Relaxed surfaces of Mg3Ga2SbPd6 (I4/mmm)

Miller indices refer to the conventional cell with roughly a = 4.2 Å, c = 42.0 Å. A slab's termination, or an adsorbate's site, needn't be the most stable one. Unless it was free, the lattice is the bulk crystal's, which may come from another functional.

A (001) slab (4 Ga, 6 Mg, 12 Pd and 2 Sb atoms), relaxed in RPBE:
24
Lattice="4.1335 0 0 0 4.1335 0 0 0 35.5297" pbc="T T F"
Sb 0 0 6.857
Pd 2.067 0 8.625
Pd 0 2.067 8.625
Mg 2.067 2.067 10.398
Ga 0 0 10.454
Pd 2.067 0 12.229
Pd 0 2.067 12.229
Ga 0 0 14.066
Mg 2.067 2.067 14.057
Pd 2.067 0 15.847
Pd 0 2.067 15.847
Mg 0 0 17.765
Mg 2.067 2.067 17.765
Pd 2.067 0 19.683
Pd 0 2.067 19.683
Ga 0 0 21.464
Mg 2.067 2.067 21.473
Pd 2.067 0 23.301
Pd 0 2.067 23.301
Ga 0 0 25.075
Mg 2.067 2.067 25.131
Pd 2.067 0 26.904
Pd 0 2.067 26.904
Sb 0 0 28.673

A (001) slab with Cl added as an adsorbate (1 Cl, 8 Ga, 12 Mg, 24 Pd and 4 Sb atoms), relaxed in RPBE with the first 42 atoms held:
49
Lattice="4.1335 4.1335 0 -4.1335 4.1335 0 0 0 35.5297" pbc="T T F"
Sb 0 0 5.607
Sb 0 4.134 5.607
Pd 0 2.067 7.375
Pd -2.067 4.134 7.375
Pd 2.067 4.134 7.375
Pd 0 6.2 7.375
Mg -2.067 2.067 9.148
Mg 2.067 2.067 9.148
Ga 0 0 9.204
Ga 0 4.134 9.204
Pd 0 2.067 10.979
Pd -2.067 4.134 10.979
Pd 2.067 4.134 10.979
Pd 0 6.2 10.979
Ga 0 0 12.816
Mg -2.067 2.067 12.807
Mg 2.067 2.067 12.807
Ga 0 4.134 12.816
Pd 0 2.067 14.597
Pd -2.067 4.134 14.597
Pd 2.067 4.134 14.597
Pd 0 6.2 14.597
Mg 0 0 16.515
Mg -2.067 2.067 16.515
Mg 2.067 2.067 16.515
Mg 0 4.134 16.515
Pd 0 2.067 18.433
Pd -2.067 4.134 18.433
Pd 2.067 4.134 18.433
Pd 0 6.2 18.433
Ga 0 0 20.214
Mg -2.067 2.067 20.223
Mg 2.067 2.067 20.223
Ga 0 4.134 20.214
Pd 0 2.067 22.051
Pd -2.067 4.134 22.051
Pd 2.067 4.134 22.051
Pd 0 6.2 22.051
Ga 0 0 23.825
Ga 0 4.134 23.825
Mg -2.067 2.067 23.881
Mg 2.067 2.067 23.881
Pd -0.001 2.038 25.683
Pd -2.095 4.134 25.681
Pd 2.087 4.134 25.674
Pd 0 6.22 25.672
Sb 0.008 4.147 27.398
Sb -0.009 8.255 27.462
Cl 0.149 4.359 29.845

A (001) slab with Cl added as an adsorbate (1 Cl, 8 Ga, 12 Mg, 24 Pd and 4 Sb atoms), relaxed in RPBE with the first 42 atoms held:
49
Lattice="4.1335 4.1335 0 -4.1335 4.1335 0 0 0 35.5297" pbc="T T F"
Sb 0 0 5.607
Sb 0 4.134 5.607
Pd 0 2.067 7.375
Pd -2.067 4.134 7.375
Pd 2.067 4.134 7.375
Pd 0 6.2 7.375
Mg -2.067 2.067 9.148
Mg 2.067 2.067 9.148
Ga 0 0 9.204
Ga 0 4.134 9.204
Pd 0 2.067 10.979
Pd -2.067 4.134 10.979
Pd 2.067 4.134 10.979
Pd 0 6.2 10.979
Ga 0 0 12.816
Mg -2.067 2.067 12.807
Mg 2.067 2.067 12.807
Ga 0 4.134 12.816
Pd 0 2.067 14.597
Pd -2.067 4.134 14.597
Pd 2.067 4.134 14.597
Pd 0 6.2 14.597
Mg 0 0 16.515
Mg -2.067 2.067 16.515
Mg 2.067 2.067 16.515
Mg 0 4.134 16.515
Pd 0 2.067 18.433
Pd -2.067 4.134 18.433
Pd 2.067 4.134 18.433
Pd 0 6.2 18.433
Ga 0 0 20.214
Mg -2.067 2.067 20.223
Mg 2.067 2.067 20.223
Ga 0 4.134 20.214
Pd 0 2.067 22.051
Pd -2.067 4.134 22.051
Pd 2.067 4.134 22.051
Pd 0 6.2 22.051
Ga 0 0 23.825
Ga 0 4.134 23.825
Mg -2.067 2.067 23.881
Mg 2.067 2.067 23.881
Pd -2.067 4.134 25.599
Pd 2.067 4.134 25.626
Pd 0 2.067 25.713
Pd 0 6.2 25.713
Sb -4.062 4.134 27.466
Sb -0.072 4.134 27.466
Cl -2.067 4.134 29.456
